Relaxed point defects in La2Hf2O7 (Fd-3m)

Each is one defect in a periodic cell, named by the atoms that it adds and removes. Nearby atoms may have rearranged, and its site needn't be the most stable one. Unless it was free, the lattice is the bulk crystal's, which may come from another functional.

Zr in place of one La atom (Hf16La15O56Zr, charge +1), loosely relaxed in r2SCAN:
88
Lattice="0 10.774 0 -10.774 0 0 0 0 10.774" pbc="T T T"
Hf -8.099 2.702 0.02
La -2.699 2.691 0.007
Hf -5.382 5.372 0.01
Hf -2.694 8.08 0.011
La -10.724 5.348 0.063
O -6.743 4.046 0.888
O -1.339 9.411 0.869
O -0.86 1.344 1.345
O -4.069 1.358 1.349
O -9.481 3.531 1.298
O -6.223 6.74 1.343
O -4.045 8.986 1.319
O -9.433 9.912 1.345
O -7.251 1.376 1.371
O -4.065 4.493 1.404
O -9.379 6.719 1.398
O -1.84 6.709 1.357
O -6.735 9.46 1.763
O -1.376 4.028 1.881
La -5.459 2.696 2.643
Hf -8.089 -0.001 2.686
La -2.701 0.001 2.688
Hf -10.761 2.699 2.678
Hf -2.71 5.417 2.697
Hf -5.398 8.121 2.672
La -0.002 8.095 2.685
La -7.947 5.542 2.822
O -3.987 6.833 3.433
O -9.406 1.376 3.522
O -6.831 7.396 3.943
O -6.739 0.85 4.04
O -1.345 1.835 4.026
O -9.896 4.041 4.04
O -9.006 9.457 4.042
O -4.542 9.452 4.031
O -1.374 6.199 4.076
O -1.412 9.372 4.066
O -3.654 4.149 4.239
O -6.519 4.178 4.256
O -4.037 1.373 4.532
O -9.433 6.738 4.553
La -8.136 2.699 5.312
La -2.835 7.995 5.287
Hf -5.386 0.024 5.391
Hf -2.61 2.628 5.384
Hf -10.768 5.374 5.396
Hf -8.1 8.116 5.382
La -0.018 10.698 5.428
Zr -5.132 4.813 5.651
O -6.744 9.451 6.236
O -1.326 4.008 6.252
O -4.237 6.405 6.543
O -1.861 1.311 6.727
O -9.431 1.365 6.704
O -6.241 1.371 6.74
O -4.05 3.473 6.73
O -9.376 4.493 6.713
O -9.452 8.983 6.734
O -4.056 9.862 6.719
O -0.854 6.695 6.77
O -7.336 6.823 6.784
O -6.54 4.146 7.126
O -1.342 9.408 7.249
La -5.491 7.998 7.951
La -8.08 0.011 8.06
La -10.767 2.693 8.094
Hf -8.079 5.414 8.067
La -2.614 5.492 8.149
Hf -10.765 8.081 8.084
Hf -2.698 10.71 8.08
Hf -5.399 2.628 8.17
O -4.049 1.313 8.914
O -9.416 6.712 8.93
O -1.358 0.835 9.422
O -6.753 1.834 9.435
O -8.893 4.025 9.399
O -1.342 4.066 9.44
O -6.704 6.201 9.407
O -1.347 7.243 9.43
O -9.907 9.413 9.437
O -6.719 9.377 9.362
O -3.534 9.401 9.429
O -4.532 4.005 9.456
O -9.435 1.347 9.919
O -4.007 6.692 9.927
La -8.089 8.084 10.766
La -5.359 10.707 10.756
Hf -0.009 10.77 10.768

Zr in place of one La atom (Hf16La15O56Zr, charge -1, atomic moments summing to 1.1 μB), loosely relaxed in r2SCAN:
88
Lattice="0 10.774 0 -10.774 0 0 0 0 10.774" pbc="T T T"
Hf -10.766 -0.001 0.007
La -5.403 0.049 -0.001
La -2.707 2.693 0.007
O -6.766 4.063 0.819
O -1.332 9.426 0.866
O -7.262 1.333 1.318
O -0.873 1.35 1.338
O -9.469 3.502 1.305
O -9.428 6.698 1.345
O -6.236 6.76 1.315
O -4.02 8.938 1.346
O -9.424 9.921 1.349
O -4.066 1.379 1.403
O -4.073 4.565 1.367
O -1.873 6.747 1.394
O -1.364 4.055 1.845
O -6.735 9.448 1.837
Hf -5.385 8.143 2.608
Hf -8.09 0.042 2.684
La -2.709 0.003 2.735
Hf -0.015 2.681 2.689
La -8.113 5.245 2.661
Hf -2.713 5.353 2.721
La -0.025 8.057 2.703
La -5.392 2.759 2.796
O -9.457 1.333 3.513
O -4.238 6.632 3.614
O -6.727 0.843 4.047
O -1.331 1.779 4.042
O -3.418 3.946 3.994
O -9.954 4.064 4.007
O -6.765 7.343 4.009
O -8.942 9.449 4.04
O -4.54 9.404 4.033
O -1.404 6.259 4.074
O -1.358 9.403 4.085
O -6.447 4.354 4.328
O -4.033 1.314 4.55
O -9.459 6.76 4.536
Zr -5.651 5.985 5.122
La 0 0.05 5.369
Hf -2.687 2.67 5.401
La -7.975 2.761 5.385
Hf -0.011 5.391 5.383
Hf -8.166 8.144 5.388
Hf -5.387 10.748 5.386
La -2.671 8.056 5.525
O -1.33 4.03 6.23
O -6.74 9.404 6.234
O -4.28 6.441 6.495
O -7.162 6.632 6.536
O -6.222 1.314 6.742
O -1.761 1.314 6.736
O -9.373 1.377 6.705
O -9.406 4.566 6.699
O -4.028 9.941 6.748
O -3.925 3.343 6.849
O -0.834 6.728 6.752
O -9.428 8.939 6.755
O -1.328 9.43 7.278
O -6.781 3.943 7.36
La -2.78 5.338 7.995
La -8.04 0.003 8.067
Hf -2.672 0.007 8.102
La -10.768 2.69 8.066
Hf -5.371 2.668 8.088
Hf -8.053 5.354 8.061
La -5.249 8.057 8.104
Hf -0.002 8.074 8.113
O -9.381 6.746 8.901
O -4.038 1.314 9.018
O -1.336 0.867 9.437
O -6.731 1.779 9.444
O -4.544 4.031 9.444
O -1.37 4.037 9.404
O -8.933 4.056 9.41
O -6.701 6.259 9.371
O -9.907 9.426 9.442
O -6.691 9.402 9.417
O -3.495 9.431 9.447
O -1.271 7.238 9.502
O -9.434 1.349 9.899
O -4.022 6.728 9.941
La -0.023 5.386 10.747
Hf -8.085 2.681 10.757
Hf -5.391 5.392 10.762
La -8.072 8.062 10.752
Hf -2.659 8.073 10.771

Zr in place of one La atom (Hf16La15O56Zr, charge -3), loosely relaxed in r2SCAN:
88
Lattice="0 10.774 0 -10.774 0 0 0 0 10.774" pbc="T T T"
Hf -8.085 2.649 0.019
La -2.739 2.722 0.004
Hf -5.383 5.435 0.018
La -8.063 8.066 0.011
Hf -10.759 10.758 0.015
O -6.727 4.044 0.769
O -1.354 9.429 0.839
O -0.846 1.347 1.336
O -3.971 4.579 1.283
O -1.824 6.74 1.299
O -7.273 1.338 1.379
O -4.09 1.396 1.358
O -9.419 3.497 1.354
O -9.384 6.669 1.371
O -6.219 6.802 1.352
O -4.058 8.979 1.35
O -9.416 9.884 1.359
O -6.733 9.457 1.601
O -1.33 4.033 1.867
Hf -2.636 5.425 2.622
La -2.718 0.034 2.695
Hf -10.725 2.65 2.71
La -5.496 2.815 2.71
La -7.931 5.313 2.742
La -10.74 8.072 2.687
Hf -5.497 8.259 2.759
Hf -7.97 10.66 2.809
O -9.449 1.279 3.548
O -3.987 6.803 3.466
O -1.377 1.863 4.026
O -1.3 6.253 3.993
O -9.143 9.41 4.04
O -1.351 9.43 4.026
O -4.335 9.45 4.025
O -6.766 1.061 4.058
O -9.926 4.013 4.064
O -3.586 4.192 4.103
O -6.53 7.009 4.17
O -4.08 1.368 4.495
O -6.544 4.163 4.53
O -9.335 6.719 4.499
Zr -5.135 5.539 4.806
Hf -7.976 8.167 5.28
Hf -5.508 10.682 5.251
La -10.754 0.003 5.362
La -8.046 2.739 5.425
Hf -2.741 2.675 5.385
Hf -10.741 5.408 5.36
La -2.695 8.117 5.395
O -1.379 4.071 6.183
O -6.725 9.421 6.399
O -4.195 6.554 6.461
O -6.238 1.303 6.725
O -1.879 1.364 6.719
O -0.841 6.758 6.695
O -9.408 8.959 6.696
O -4.048 9.897 6.687
O -9.447 1.35 6.762
O -4.029 3.466 6.775
O -9.469 4.56 6.754
O -7.359 6.812 6.802
O -1.346 9.441 7.228
O -6.872 3.923 7.476
La -2.805 5.313 7.982
La -5.486 7.976 7.976
Hf -5.426 2.662 8.066
La -0.007 2.693 8.106
Hf -8.101 5.4 8.076
Hf -10.757 8.089 8.054
La -8.064 10.749 8.075
Hf -2.731 10.771 8.052
O -4.034 1.344 8.962
O -9.474 6.726 8.983
O -1.34 0.83 9.408
O -4.549 4.049 9.42
O -1.4 4.071 9.394
O -6.75 6.246 9.441
O -1.36 7.303 9.402
O -9.912 9.432 9.413
O -6.713 9.371 9.385
O -3.539 9.445 9.419
O -6.732 1.755 9.456
O -9.023 4.039 9.464
O -9.441 1.342 9.91
O -4.049 6.743 9.867
Hf -2.719 8.108 10.746
La -5.387 10.771 10.743
La -10.738 5.381 10.753

Zr in place of one La atom (Hf16La15O56Zr, charge -2, atomic moments summing to 0.6 μB), loosely relaxed in r2SCAN:
88
Lattice="0 10.774 0 -10.774 0 0 0 0 10.774" pbc="T T T"
Hf -8.076 2.662 0.029
Hf -5.391 5.425 0.032
La -8.074 8.079 0.001
Hf -10.756 10.762 0.019
O -6.725 4.042 0.847
O -1.355 9.429 0.848
O -4.063 1.371 1.345
O -0.835 1.351 1.341
O -4.001 4.556 1.321
O -1.844 6.734 1.303
O -7.242 1.349 1.396
O -9.4 3.522 1.378
O -9.412 6.689 1.363
O -6.251 6.769 1.39
O -4.064 8.965 1.353
O -9.414 9.891 1.362
O -6.736 9.45 1.599
O -1.332 4.033 1.863
Hf -2.629 5.413 2.629
La -2.697 0.01 2.692
Hf -10.722 2.653 2.716
La -5.44 2.712 2.701
La -8.041 5.358 2.73
La -10.761 8.09 2.694
Hf -5.504 8.26 2.763
Hf -7.968 10.66 2.813
O -4.002 6.787 3.492
O -9.436 1.291 3.55
O -1.366 1.872 4.03
O -1.303 6.242 3.997
O -9.141 9.415 4.04
O -4.335 9.444 4.028
O -1.353 9.43 4.048
O -6.757 1.082 4.058
O -9.885 4.029 4.056
O -3.614 4.179 4.099
O -6.555 6.997 4.156
O -6.571 4.162 4.3
O -4.074 1.365 4.479
O -9.345 6.727 4.486
Zr -5.138 5.548 4.802
Hf -7.98 8.176 5.288
Hf -5.504 10.676 5.254
La -10.747 0.014 5.358
Hf -2.732 2.671 5.39
Hf -10.746 5.409 5.366
La -2.694 8.121 5.412
La -8 2.763 5.487
O -1.379 4.072 6.174
O -6.723 9.423 6.403
O -4.219 6.535 6.456
O -6.24 1.317 6.722
O -9.424 1.372 6.749
O -1.874 1.365 6.722
O -0.836 6.758 6.697
O -9.408 8.969 6.698
O -4.047 9.9 6.687
O -4.025 3.463 6.777
O -9.461 4.554 6.754
O -7.362 6.816 6.802
O -1.348 9.439 7.23
O -6.852 3.94 7.407
La -2.816 5.313 7.978
La -5.485 7.968 7.978
La -10.77 2.69 8.104
Hf -5.418 2.665 8.075
Hf -8.097 5.404 8.078
Hf -10.76 8.093 8.053
La -8.068 10.75 8.074
Hf -2.727 10.769 8.053
O -4.033 1.345 8.958
O -9.473 6.726 8.976
O -1.34 0.838 9.413
O -4.561 4.048 9.43
O -1.403 4.069 9.38
O -6.751 6.233 9.448
O -1.358 7.296 9.407
O -9.907 9.434 9.415
O -6.713 9.368 9.378
O -3.541 9.442 9.419
O -6.731 1.777 9.459
O -9.001 4.043 9.468
O -9.434 1.351 9.93
O -4.056 6.735 9.89
La -10.765 5.408 10.722
Hf -2.724 8.102 10.749
La -5.374 10.753 10.727
La -2.721 2.704 10.767

Zr in place of one La atom (Hf16La15O56Zr, atomic moments summing to 0.6 μB), loosely relaxed in r2SCAN:
88
Lattice="0 10.774 0 -10.774 0 0 0 0 10.774" pbc="T T T"
Hf -8.102 2.701 0.019
La -2.69 2.696 0.015
La -10.742 5.372 0.037
Hf -5.384 5.37 0.016
Hf -2.682 8.08 0.015
Hf -0.001 10.77 0.002
O -6.743 4.04 0.899
O -1.335 9.415 0.879
O -0.847 1.344 1.347
O -9.476 3.534 1.302
O -6.239 6.743 1.333
O -4.033 8.98 1.334
O -9.429 9.922 1.35
O -7.247 1.378 1.375
O -4.062 1.353 1.351
O -4.059 4.485 1.394
O -9.39 6.729 1.386
O -1.83 6.71 1.367
O -6.731 9.464 1.77
O -1.373 4.021 1.88
Hf -10.759 2.7 2.676
La -5.449 2.69 2.658
Hf -2.713 5.407 2.707
Hf -5.393 8.11 2.683
La -0.01 8.088 2.702
Hf -8.089 10.769 2.687
La -2.705 10.76 2.699
La -7.968 5.535 2.811
O -3.993 6.816 3.398
O -9.402 1.377 3.526
O -6.843 7.393 3.934
O -6.74 0.863 4.038
O -1.33 1.821 4.03
O -9.88 4.038 4.036
O -4.56 9.447 4.04
O -9.002 9.465 4.047
O -1.366 6.186 4.075
O -1.406 9.375 4.078
O -3.641 4.116 4.218
O -6.56 4.165 4.218
O -4.026 1.355 4.524
O -9.444 6.743 4.539
La -8.125 2.692 5.325
Hf -5.387 0.023 5.39
Hf -2.605 2.615 5.38
Hf -10.762 5.37 5.393
La -2.821 7.989 5.37
Hf -8.094 8.109 5.385
La -0.014 10.692 5.434
Zr -5.148 4.756 5.628
O -1.325 4.006 6.227
O -6.737 9.446 6.222
O -4.364 6.385 6.412
O -1.839 1.319 6.74
O -9.425 1.353 6.717
O -4.036 3.428 6.741
O -9.383 4.487 6.718
O -9.444 8.98 6.743
O -4.047 9.924 6.728
O -6.253 1.355 6.751
O -0.817 6.695 6.77
O -7.374 6.816 6.785
O -6.558 4.117 7.134
O -1.32 9.428 7.262
La -5.4 7.988 7.961
La -10.762 2.701 8.089
Hf -8.072 5.408 8.065
La -2.679 5.504 8.101
Hf -10.764 8.08 8.095
Hf -2.685 10.719 8.092
La -8.077 10.758 8.072
Hf -5.398 2.615 8.171
O -4.038 1.319 8.932
O -9.411 6.712 8.942
O -1.348 0.854 9.429
O -6.747 1.822 9.447
O -8.897 4.021 9.403
O -1.352 4.082 9.429
O -6.704 6.187 9.413
O -9.901 9.415 9.443
O -6.699 9.374 9.371
O -4.553 4.005 9.454
O -1.317 7.249 9.46
O -3.513 9.429 9.458
O -9.431 1.344 9.929
O -4.008 6.695 9.965
La -8.077 8.087 10.764
La -5.342 10.691 10.764

Zr in place of one La atom (Hf16La15O56Zr, charge +1), loosely relaxed in HSE06:
88
Lattice="0 10.774 0 -10.774 0 0 0 0 10.774" pbc="T T T"
Hf -8.098 2.703 0.019
La -2.694 2.693 0.01
Hf -5.38 5.372 0.006
Hf -2.697 8.077 0.006
La -10.724 5.338 0.062
O -6.737 4.044 0.891
O -1.341 9.412 0.86
O -0.858 1.345 1.345
O -4.065 1.355 1.35
O -9.477 3.533 1.3
O -6.223 6.737 1.341
O -4.044 8.983 1.317
O -9.433 9.915 1.346
O -7.245 1.38 1.374
O -4.06 4.502 1.398
O -9.381 6.725 1.391
O -1.839 6.71 1.354
O -6.736 9.464 1.769
O -1.372 4.028 1.876
La -5.446 2.697 2.64
Hf -8.09 0.004 2.687
La -2.701 0.004 2.694
Hf -10.76 2.701 2.679
Hf -2.708 5.415 2.693
Hf -5.4 8.12 2.668
La -0.006 8.098 2.691
La -7.947 5.557 2.826
O -3.987 6.833 3.43
O -9.404 1.381 3.533
O -6.842 7.403 3.934
O -6.738 0.863 4.04
O -1.343 1.839 4.026
O -9.888 4.041 4.043
O -4.547 9.448 4.03
O -9.007 9.463 4.042
O -1.369 6.198 4.068
O -1.408 9.378 4.06
O -3.655 4.146 4.241
O -6.518 4.171 4.26
O -4.035 1.366 4.54
O -9.436 6.738 4.555
La -8.14 2.699 5.329
La -2.829 7.995 5.263
Hf -5.386 0.022 5.391
Hf -2.609 2.625 5.382
Hf -10.77 5.373 5.396
Hf -8.107 8.118 5.379
La -0.02 10.696 5.431
Zr -5.128 4.805 5.655
O -1.325 4.006 6.247
O -6.746 9.448 6.23
O -4.239 6.406 6.539
O -1.857 1.314 6.73
O -9.425 1.355 6.713
O -6.238 1.362 6.745
O -4.049 3.474 6.729
O -9.38 4.503 6.718
O -9.457 8.981 6.734
O -4.058 9.852 6.719
O -0.865 6.693 6.769
O -7.342 6.828 6.786
O -6.536 4.144 7.126
O -1.343 9.41 7.246
La -5.511 7.995 7.954
La -8.078 0.004 8.073
La -10.759 2.69 8.089
Hf -8.084 5.416 8.07
Hf -10.77 8.078 8.082
Hf -2.7 10.712 8.077
Hf -5.397 2.623 8.17
La -2.615 5.486 8.154
O -4.047 1.314 8.922
O -9.421 6.712 8.937
O -1.357 0.837 9.42
O -6.751 1.837 9.436
O -8.897 4.027 9.404
O -1.342 4.059 9.433
O -6.709 6.199 9.409
O -1.35 7.233 9.426
O -9.915 9.411 9.437
O -6.716 9.379 9.366
O -3.532 9.407 9.431
O -4.533 4.002 9.455
O -9.434 1.347 9.923
O -4.01 6.693 9.913
La -8.082 8.095 10.761
La -5.356 10.697 10.76
Hf -0.009 10.773 10.768

Zr in place of one La atom (Hf16La15O56Zr, atomic moments summing to 0.5 μB), relaxed in HSE06:
88
Lattice="0 10.774 0 -10.774 0 0 0 0 10.774" pbc="T T T"
Hf -8.104 2.701 0.02
La -2.681 2.705 0.007
La -10.743 5.377 0.038
Hf -5.383 5.371 0.015
Hf -2.684 8.08 0.014
Hf -0.001 10.772 0.002
O -6.739 4.039 0.898
O -1.335 9.415 0.879
O -0.846 1.344 1.347
O -9.475 3.534 1.303
O -6.238 6.742 1.336
O -4.036 8.982 1.332
O -9.429 9.922 1.35
O -7.248 1.376 1.374
O -4.046 1.351 1.35
O -4.054 4.488 1.39
O -9.388 6.734 1.39
O -1.83 6.712 1.365
O -6.729 9.464 1.771
O -1.373 4.024 1.874
La -5.449 2.681 2.631
Hf -10.758 2.701 2.673
Hf -2.713 5.414 2.703
Hf -5.391 8.109 2.683
La -0.015 8.085 2.707
Hf -8.089 10.769 2.688
La -2.706 10.751 2.708
La -7.964 5.547 2.812
O -3.991 6.819 3.398
O -9.403 1.377 3.528
O -6.85 7.396 3.927
O -6.738 0.869 4.038
O -1.334 1.826 4.027
O -9.879 4.039 4.038
O -4.558 9.443 4.042
O -9.004 9.464 4.047
O -1.367 6.185 4.074
O -1.403 9.374 4.084
O -6.556 4.143 4.221
O -3.652 4.109 4.214
O -4.025 1.351 4.527
O -9.442 6.742 4.54
La -8.147 2.682 5.326
Hf -5.386 0.02 5.391
Hf -2.604 2.614 5.379
Hf -10.763 5.372 5.394
La -2.822 7.985 5.386
Hf -8.094 8.109 5.386
La -0.014 10.689 5.441
Zr -5.149 4.737 5.629
O -1.327 4.009 6.221
O -6.734 9.443 6.218
O -4.374 6.36 6.403
O -1.841 1.32 6.738
O -9.427 1.351 6.73
O -4.044 3.426 6.733
O -9.388 4.489 6.723
O -9.445 8.982 6.741
O -4.048 9.924 6.729
O -6.251 1.351 6.752
O -0.814 6.698 6.766
O -7.377 6.818 6.786
O -6.561 4.11 7.124
O -1.311 9.439 7.263
La -5.391 7.986 7.957
La -10.77 2.704 8.096
Hf -8.075 5.415 8.065
La -2.677 5.533 8.1
Hf -10.764 8.08 8.094
Hf -2.686 10.721 8.092
La -8.069 10.751 8.071
Hf -5.399 2.614 8.173
O -4.039 1.321 8.936
O -9.413 6.712 8.948
O -1.347 0.852 9.43
O -6.75 1.825 9.444
O -8.902 4.023 9.404
O -1.35 4.09 9.426
O -6.703 6.185 9.41
O -9.898 9.415 9.443
O -6.694 9.374 9.375
O -4.555 4.009 9.45
O -1.313 7.25 9.465
O -3.512 9.439 9.467
O -9.431 1.345 9.933
O -4.011 6.698 9.965
La -8.07 8.084 10.762
La -5.336 10.689 10.765

Zr in place of one La atom (Hf16La15O56Zr, charge -1, atomic moments summing to 1 μB), loosely relaxed in HSE06:
88
Lattice="0 10.774 0 -10.774 0 0 0 0 10.774" pbc="T T T"
La -2.709 2.692 0.004
Hf -10.765 10.772 0.009
O -6.764 4.063 0.821
O -1.331 9.425 0.867
O -7.257 1.329 1.316
O -0.87 1.349 1.339
O -9.468 3.508 1.306
O -9.427 6.696 1.348
O -6.235 6.761 1.316
O -4.019 8.941 1.347
O -4.066 1.379 1.401
O -4.071 4.562 1.364
O -1.871 6.747 1.394
O -9.423 9.922 1.35
O -1.362 4.053 1.84
O -6.734 9.449 1.833
Hf -5.385 8.147 2.606
Hf -8.09 0.043 2.684
La -2.71 0.006 2.737
Hf -0.013 2.68 2.689
La -8.111 5.234 2.662
Hf -2.712 5.349 2.719
La -0.024 8.055 2.705
La -5.395 2.761 2.8
O -9.459 1.328 3.518
O -4.244 6.631 3.608
O -6.726 0.844 4.048
O -1.329 1.78 4.042
O -3.416 3.944 3.993
O -9.951 4.064 4.009
O -6.76 7.346 4.014
O -8.943 9.45 4.041
O -4.542 9.406 4.032
O -1.402 6.254 4.071
O -1.358 9.404 4.083
O -6.44 4.363 4.336
O -9.459 6.761 4.539
O -4.033 1.314 4.552
Zr -5.658 5.993 5.114
La -0.003 0.052 5.37
Hf -2.687 2.671 5.402
La -7.973 2.762 5.383
Hf -0.009 5.391 5.383
Hf -8.167 8.146 5.389
Hf -5.387 10.748 5.387
La -2.669 8.054 5.532
O -1.329 4.031 6.228
O -6.741 9.406 6.23
O -4.293 6.443 6.48
O -7.167 6.63 6.53
O -6.222 1.314 6.741
O -1.763 1.314 6.737
O -9.374 1.378 6.707
O -9.409 4.562 6.702
O -0.831 6.729 6.749
O -4.028 9.938 6.747
O -9.426 8.94 6.756
O -3.924 3.34 6.85
O -1.322 9.434 7.273
O -6.783 3.942 7.361
La -2.785 5.344 7.99
La -8.038 0.005 8.066
Hf -2.671 0.003 8.102
La -10.771 2.69 8.065
Hf -5.371 2.67 8.087
Hf -8.054 5.351 8.061
La -5.241 8.055 8.104
Hf -0.003 8.074 8.114
O -9.382 6.746 8.905
O -4.037 1.314 9.014
O -1.335 0.862 9.437
O -6.731 1.78 9.445
O -4.545 4.032 9.444
O -1.372 4.04 9.401
O -8.936 4.053 9.412
O -6.702 6.254 9.372
O -9.906 9.424 9.442
O -6.691 9.404 9.415
O -1.269 7.236 9.504
O -3.501 9.434 9.452
O -9.434 1.349 9.903
O -4.025 6.729 9.943
La -0.022 5.388 10.747
La -5.403 0.052 10.769
Hf -8.085 2.68 10.76
Hf -5.391 5.392 10.764
La -8.07 8.059 10.752
Hf -2.659 8.074 10.771

Zr in place of one La atom (Hf16La15O56Zr, charge -2, atomic moments summing to 0.6 μB), relaxed in HSE06:
88
Lattice="0 10.774 0 -10.774 0 0 0 0 10.774" pbc="T T T"
Hf -8.076 2.663 0.032
Hf -5.389 5.425 0.028
La -8.073 8.084 0.009
Hf -10.757 10.762 0.019
O -1.355 9.429 0.842
O -6.723 4.045 0.859
O -4.061 1.378 1.348
O -0.834 1.352 1.342
O -3.999 4.559 1.318
O -1.849 6.735 1.308
O -7.234 1.354 1.4
O -9.398 3.521 1.382
O -9.412 6.689 1.363
O -6.251 6.772 1.382
O -4.063 8.965 1.351
O -9.413 9.889 1.362
O -6.734 9.452 1.608
O -1.333 4.037 1.863
Hf -2.637 5.416 2.632
La -2.696 0.012 2.69
Hf -10.722 2.656 2.716
La -5.435 2.712 2.705
La -8.038 5.367 2.73
La -10.754 8.095 2.692
Hf -5.498 8.258 2.766
Hf -7.968 10.665 2.813
O -3.987 6.805 3.51
O -9.436 1.294 3.557
O -1.367 1.871 4.031
O -1.301 6.238 3.994
O -9.135 9.415 4.04
O -1.345 9.436 4.035
O -4.331 9.455 4.021
O -6.753 1.083 4.057
O -9.887 4.033 4.055
O -3.618 4.173 4.097
O -6.563 6.991 4.143
O -6.589 4.153 4.277
O -4.074 1.366 4.486
O -9.348 6.729 4.491
Zr -5.155 5.534 4.799
Hf -7.982 8.176 5.289
Hf -5.504 10.674 5.253
La -10.742 0.013 5.355
Hf -2.733 2.667 5.39
Hf -10.746 5.41 5.366
La -2.703 8.116 5.393
La -7.996 2.762 5.495
O -1.382 4.07 6.177
O -6.726 9.423 6.407
O -4.173 6.576 6.465
O -6.245 1.316 6.721
O -1.873 1.362 6.72
O -0.838 6.753 6.699
O -9.411 8.968 6.695
O -4.049 9.891 6.688
O -9.426 1.371 6.751
O -4.024 3.458 6.78
O -9.462 4.554 6.752
O -7.365 6.816 6.804
O -1.35 9.437 7.225
O -6.866 3.926 7.422
La -2.824 5.292 7.961
La -5.498 7.962 7.967
Hf -2.728 10.764 8.05
La -10.77 2.683 8.108
Hf -5.421 2.66 8.079
Hf -8.103 5.401 8.081
Hf -10.763 8.093 8.051
La -8.072 10.746 8.073
O -4.035 1.341 8.954
O -9.473 6.726 8.974
O -1.339 0.842 9.411
O -4.56 4.046 9.428
O -1.403 4.068 9.38
O -6.748 6.229 9.443
O -1.352 7.292 9.412
O -9.909 9.436 9.412
O -6.711 9.369 9.382
O -3.534 9.444 9.422
O -6.727 1.776 9.465
O -9.006 4.045 9.473
O -9.434 1.352 9.939
O -4.055 6.733 9.888
La -10.77 5.417 10.716
Hf -2.723 8.101 10.747
La -5.37 10.75 10.73
La -2.716 2.706 10.77

Zr in place of one La atom (Hf16La15O56Zr, charge -3), relaxed in HSE06:
88
Lattice="0 10.774 0 -10.774 0 0 0 0 10.774" pbc="T T T"
Hf -8.087 2.648 0.022
La -2.742 2.724 0.005
Hf -5.379 5.438 0.016
La -8.061 8.065 0.016
Hf -10.761 10.756 0.015
O -6.727 4.045 0.768
O -1.355 9.429 0.827
O -0.847 1.346 1.338
O -9.425 3.494 1.349
O -3.965 4.58 1.276
O -1.826 6.741 1.299
O -6.219 6.805 1.346
O -4.06 8.98 1.348
O -7.271 1.335 1.375
O -4.089 1.402 1.361
O -9.381 6.667 1.374
O -9.417 9.878 1.359
O -6.733 9.457 1.603
O -1.328 4.035 1.859
Hf -2.634 5.427 2.618
La -2.717 0.037 2.696
Hf -10.726 2.652 2.709
La -5.505 2.83 2.711
La -7.907 5.309 2.744
La -10.733 8.074 2.693
Hf -5.494 8.261 2.758
Hf -7.967 10.659 2.81
O -3.987 6.802 3.466
O -9.449 1.281 3.553
O -1.378 1.864 4.024
O -1.297 6.251 3.99
O -9.139 9.411 4.041
O -1.346 9.434 4.021
O -4.33 9.453 4.022
O -6.767 1.06 4.06
O -9.936 4.01 4.069
O -3.585 4.191 4.097
O -6.529 7.009 4.167
O -4.078 1.364 4.511
O -6.532 4.162 4.542
O -9.338 6.722 4.515
Zr -5.134 5.536 4.787
Hf -7.978 8.168 5.284
Hf -5.508 10.68 5.252
La -10.748 0.002 5.358
La -8.045 2.742 5.406
Hf -2.74 2.67 5.387
Hf -10.744 5.409 5.362
La -2.695 8.125 5.394
O -1.382 4.069 6.193
O -6.73 9.423 6.405
O -4.175 6.573 6.457
O -6.239 1.303 6.724
O -1.879 1.363 6.72
O -0.848 6.756 6.699
O -9.412 8.961 6.697
O -4.049 9.885 6.691
O -9.442 1.355 6.756
O -4.032 3.468 6.775
O -9.469 4.564 6.753
O -7.36 6.815 6.809
O -1.348 9.44 7.22
O -6.886 3.912 7.498
La -2.811 5.297 7.975
La -5.501 7.972 7.97
La -10.772 2.688 8.107
Hf -5.43 2.658 8.068
Hf -8.106 5.398 8.08
Hf -10.761 8.088 8.056
La -8.067 10.752 8.072
Hf -2.731 10.768 8.054
O -4.036 1.343 8.959
O -9.475 6.726 8.984
O -1.338 0.831 9.406
O -4.546 4.048 9.418
O -1.398 4.066 9.39
O -6.75 6.245 9.44
O -1.36 7.301 9.403
O -9.916 9.434 9.41
O -6.715 9.374 9.386
O -3.534 9.448 9.422
O -6.731 1.751 9.46
O -9.032 4.04 9.467
O -9.44 1.343 9.915
O -4.051 6.742 9.856
La -5.391 0.001 10.747
Hf -2.719 8.107 10.743
La -10.734 5.376 10.752
